Relaxed surfaces of Sc3Ag (Imma)

Miller indices refer to the conventional cell with roughly a = 6.3 Å, b = 8.8 Å, c = 6.4 Å. A slab's termination, or an adsorbate's site, needn't be the most stable one. Unless it was free, the lattice is the bulk crystal's, which may come from another functional.

A (101) slab with H2O added as an adsorbate (4 Ag, 2 H, 1 O and 12 Sc atoms), relaxed in r2SCAN with the first 8 atoms held:
19
Lattice="6.2963 0 0 -0.1085 6.2953 0 0 0 22.0509" pbc="T T F"
Sc 3.218 3.414 6.159
Sc 5.924 6.166 6.159
Ag 3.006 0.14 6.362
Ag 6.035 3.351 6.458
Sc 1.229 1.886 8.066
Sc 4.366 1.302 8.463
Sc 1.758 5.055 8.463
Sc 4.896 4.471 8.861
Ag 3.144 0.014 10.677
Sc 0.29 0.31 10.725
Sc 2.789 2.879 10.725
Ag 6.237 3.153 10.695
Sc 4.344 5.04 12.598
Sc 5.029 1.948 12.938
Sc 1.087 4.334 12.961
Sc 1.899 1.147 13.318
O 1.257 5.794 14.83
H 0.289 5.749 15.044
H 1.786 5.48 15.581

A (101) slab with H2O added as an adsorbate (4 Ag, 2 H, 1 O and 12 Sc atoms), relaxed in r2SCAN with the first 8 atoms held:
19
Lattice="6.2963 0 0 -0.1085 6.2953 0 0 0 22.0509" pbc="T T F"
Sc 1.932 1.195 6.288
Sc 5.04 1.963 6.611
Sc 1.11 4.37 6.611
Sc 4.285 5.071 6.874
Sc 0.281 0.318 8.843
Sc 2.781 2.861 8.843
Ag 6.239 3.15 8.824
Ag 3.119 0.028 8.861
Sc 4.752 4.615 10.607
Sc 4.573 1.461 11.039
Sc 1.607 4.825 11.035
Sc 1.452 1.672 11.453
Ag 6.117 3.253 12.895
Ag 3.056 6.255 12.958
Sc 5.966 6.082 13.281
Sc 3.306 3.382 13.378
H 2.569 1.639 15.054
H 1.513 2.756 15.056
O 2.463 2.597 15.253

A (101) slab with H2O added as an adsorbate (4 Ag, 2 H, 1 O and 12 Sc atoms), relaxed in r2SCAN with the first 8 atoms held:
19
Lattice="6.2963 0 0 -0.1085 6.2953 0 0 0 22.0509" pbc="T T F"
Sc 3.218 3.414 6.159
Sc 5.924 6.166 6.159
Ag 3.006 0.14 6.362
Ag 6.035 3.351 6.458
Sc 1.229 1.886 8.066
Sc 4.366 1.302 8.463
Sc 1.758 5.055 8.463
Sc 4.896 4.471 8.861
Ag -0.041 3.136 10.649
Sc 0.282 0.295 10.729
Sc 2.814 2.854 10.728
Ag 3.052 6.28 10.689
Sc 4.29 5.078 12.729
Sc 5.04 1.972 12.87
Sc 1.114 4.36 12.86
Sc 1.914 1.192 13.389
O 1.373 1.282 15.536
H 0.757 2.048 15.518
H 0.832 0.513 15.773

A (101) slab with NH3 added as an adsorbate (4 Ag, 3 H, 1 N and 12 Sc atoms), relaxed in r2SCAN with the first 8 atoms held:
20
Lattice="6.2963 0 0 -0.1085 6.2953 0 0 0 22.0509" pbc="T T F"
Sc 3.218 3.414 6.159
Sc 5.924 6.166 6.159
Ag 3.006 0.14 6.362
Ag 6.035 3.351 6.458
Sc 1.229 1.886 8.066
Sc 4.366 1.302 8.463
Sc 1.758 5.055 8.463
Sc 4.896 4.471 8.861
Sc 0.283 0.293 10.728
Sc 2.804 2.859 10.725
Ag -0.05 3.14 10.662
Ag 3.049 6.286 10.687
Sc 4.285 5.068 12.712
Sc 5.039 1.956 12.875
Sc 1.115 4.365 12.874
Sc 1.931 1.192 13.387
N 1.775 1.24 15.672
H 2.472 0.596 16.042
H 0.855 0.936 15.982
H 1.949 2.166 16.053

A (101) slab with NH3 added as an adsorbate (4 Ag, 3 H, 1 N and 12 Sc atoms), relaxed in r2SCAN with the first 8 atoms held:
20
Lattice="6.2963 0 0 -0.1085 6.2953 0 0 0 22.0509" pbc="T T F"
Sc 1.932 1.195 6.288
Sc 5.04 1.963 6.611
Sc 1.11 4.37 6.611
Sc 4.285 5.071 6.874
Sc 0.281 0.318 8.843
Sc 2.781 2.861 8.843
Ag 6.239 3.15 8.824
Ag 3.119 0.028 8.861
Sc 4.762 4.601 10.616
Sc 4.557 1.447 11.04
Sc 1.62 4.845 11.038
Sc 1.434 1.691 11.451
Ag 6.107 3.259 12.916
Ag 3.044 6.267 12.981
Sc 5.965 6.092 13.285
Sc 3.3 3.379 13.394
H 1.588 2.922 15.44
H 2.758 1.777 15.545
N 2.598 2.783 15.491
H 2.959 3.231 16.326

A (101) slab (4 Ag and 12 Sc atoms), relaxed in r2SCAN with the first 8 atoms held:
16
Lattice="6.2963 0 0 -0.1085 6.2953 0 0 0 22.0509" pbc="T T F"
Sc 1.932 1.195 6.288
Sc 5.04 1.963 6.611
Sc 1.11 4.37 6.611
Sc 4.285 5.071 6.874
Sc 0.281 0.318 8.843
Sc 2.781 2.861 8.843
Ag 6.239 3.15 8.824
Ag 3.119 0.028 8.861
Sc 4.764 4.598 10.639
Sc 4.565 1.442 11.037
Sc 1.62 4.848 11.037
Sc 1.434 1.682 11.437
Ag 6.121 3.263 12.907
Ag 3.056 6.276 12.977
Sc 3.269 3.342 13.316
Sc 5.999 6.116 13.314

A (031) slab with H2O added as an adsorbate (8 Ag, 2 H, 1 O and 24 Sc atoms), relaxed in r2SCAN with the first 16 atoms held:
35
Lattice="6.319 0 0 -3.1595 10.5407 0 0 0 24.2738" pbc="T T F"
Sc 0 8.96 6.408
Sc 1.556 2.98 6.696
Sc 4.763 2.98 6.696
Ag 3.159 8.36 6.736
Sc -1.522 6.223 7.199
Sc 1.522 6.223 7.199
Sc 0 0.409 7.274
Ag 3.159 0.823 7.626
Ag 0 3.798 8.872
Sc 3.159 4.335 9.119
Sc -1.58 8.914 9.268
Sc 1.58 8.914 9.268
Sc 1.58 1.626 9.834
Sc 4.739 1.626 9.834
Sc 0 6.206 9.982
Ag 3.159 6.743 10.23
Ag 0 9.564 11.566
Sc 3.159 10.112 11.759
Sc 1.566 4.179 11.933
Sc 4.753 4.179 11.933
Sc 3.159 1.475 12.628
Sc -1.59 7.403 12.559
Sc 1.59 7.403 12.559
Ag 0 1.99 12.864
Ag 3.159 5.002 14.113
Sc 0 5.354 14.535
Sc -1.626 10.091 14.522
Sc 1.626 10.091 14.522
Sc 1.569 2.741 15.087
Sc 4.75 2.741 15.087
Ag 0 7.958 15.111
Sc 3.159 7.372 15.402
O 3.159 3.075 16.758
H 3.159 4.074 16.759
H 3.159 2.716 17.66

A (031) slab with H2O added as an adsorbate (8 Ag, 2 H, 1 O and 24 Sc atoms), relaxed in r2SCAN with the first 16 atoms held:
35
Lattice="6.319 0 0 -3.1595 10.5407 0 0 0 24.2738" pbc="T T F"
Sc 0 8.96 6.408
Sc 1.556 2.98 6.696
Sc 4.763 2.98 6.696
Ag 3.159 8.36 6.736
Sc -1.522 6.223 7.199
Sc 1.522 6.223 7.199
Sc 0 0.409 7.274
Ag 3.159 0.823 7.626
Ag 0 3.798 8.872
Sc 3.159 4.335 9.119
Sc -1.58 8.914 9.268
Sc 1.58 8.914 9.268
Sc 1.58 1.626 9.834
Sc 4.739 1.626 9.834
Sc 0 6.206 9.982
Ag 3.159 6.743 10.23
Ag -0.006 9.566 11.572
Sc 3.162 10.11 11.765
Sc 1.58 4.182 11.917
Sc 4.759 4.175 11.909
Sc 3.16 1.481 12.632
Sc -1.597 7.399 12.575
Sc 1.588 7.416 12.551
Ag 0.015 1.992 12.843
Ag 3.165 4.947 14.137
Sc 0.016 5.366 14.496
Sc -1.619 10.089 14.537
Sc 1.651 10.116 14.559
Sc 4.78 2.793 15.035
Sc 1.554 2.779 15.072
Ag 0.037 7.967 15.062
Sc 3.137 7.309 15.478
H 4.228 5.947 17.445
H -1.484 7.376 17.432
O 3.984 6.891 17.467

A (031) slab with NH3 added as an adsorbate (8 Ag, 3 H, 1 N and 24 Sc atoms), relaxed in r2SCAN with the first 16 atoms held:
36
Lattice="6.319 0 0 -3.1595 10.5407 0 0 0 24.2738" pbc="T T F"
Sc 0 8.96 6.408
Sc 1.556 2.98 6.696
Sc 4.763 2.98 6.696
Ag 3.159 8.36 6.736
Sc -1.522 6.223 7.199
Sc 1.522 6.223 7.199
Sc 0 0.409 7.274
Ag 3.159 0.823 7.626
Ag 0 3.798 8.872
Sc 3.159 4.335 9.119
Sc -1.58 8.914 9.268
Sc 1.58 8.914 9.268
Sc 1.58 1.626 9.834
Sc 4.739 1.626 9.834
Sc 0 6.206 9.982
Ag 3.159 6.743 10.23
Ag 0.001 9.563 11.57
Sc 3.16 10.106 11.763
Sc 1.569 4.18 11.919
Sc 4.749 4.18 11.92
Sc 3.157 1.481 12.621
Sc -1.589 7.405 12.561
Sc 1.59 7.403 12.564
Ag -0.001 1.988 12.835
Ag 3.16 4.93 14.146
Sc -0.001 5.361 14.517
Sc -1.632 10.102 14.542
Sc 1.625 10.096 14.534
Sc 1.547 2.767 15.052
Sc 4.772 2.76 15.053
Ag -0.007 7.959 15.088
Sc 3.165 7.312 15.464
N 3.035 7.28 17.743
H 2.163 7.735 18.001
H 3.034 6.341 18.13
H 3.801 7.802 18.157
